Relaxed point defects in SnSb3Ti4Rh4 (P-43m)

Each is one defect in a periodic cell, named by the atoms that it adds and removes. Nearby atoms may have rearranged, and its site needn't be the most stable one. Unless it was free, the lattice is the bulk crystal's, which may come from another functional.

One Sb vacancy (Rh16Sb11Sn4Ti16), relaxed in r2SCAN:
47
Lattice="6.1136 -6.1136 -6.1136 6.1136 6.1136 -6.1136 6.1136 6.1136 6.1136" pbc="T T T"
Rh 10.757 1.61 -7.723
Ti 9.245 0.075 -6.188
Sb 9.144 -3.009 -6.087
Sn 6.159 -0.026 -6.087
Ti 6.114 3.057 -6.113
Sb 9.197 3.105 -6.14
Ti 12.227 3.057 -6.079
Rh 7.677 1.572 -4.594
Rh 7.583 -4.504 -4.504
Rh 4.644 -1.61 -4.504
Rh 10.664 4.594 -4.542
Ti 6.114 0.035 -3.057
Sb 9.144 -0.026 -3.105
Ti 3.057 3.057 -3.057
Sb 6.114 3.057 -3.057
Ti 9.17 3.057 -3.057
Sb 12.227 3.057 -3.057
Ti 6.114 6.079 -3.057
Ti 12.227 6.113 -3.057
Sb 15.311 6.14 -3.105
Sb 3.084 -0.026 -3.009
Sb 9.144 6.14 -3.009
Rh 7.583 -1.61 -1.61
Rh 10.664 1.52 -1.572
Rh 13.79 4.594 -1.572
Rh 4.551 1.572 -1.52
Rh 7.677 4.542 -1.52
Rh 10.714 7.636 -1.522
Ti 9.096 -0.075 -0.075
Sn 6.068 -0.026 -0.026
Sn 12.182 0.026 0.026
Sb 9.197 3.009 0.026
Ti 6.114 3.057 0
Ti 12.227 3.057 -0.035
Sn 6.159 6.14 -0.026
Sb 9.144 9.123 -0.026
Ti 2.982 0.075 0.075
Ti 9.245 6.039 0.075
Rh 7.626 1.522 1.522
Rh 4.601 4.591 1.522
Rh 10.664 10.655 1.52
Rh 7.677 7.633 1.572
Ti 3.095 3.057 3.057
Sb 6.114 3.057 3.057
Ti 9.133 3.057 3.057
Ti 6.114 6.114 3.057
Rh 7.626 4.591 4.591
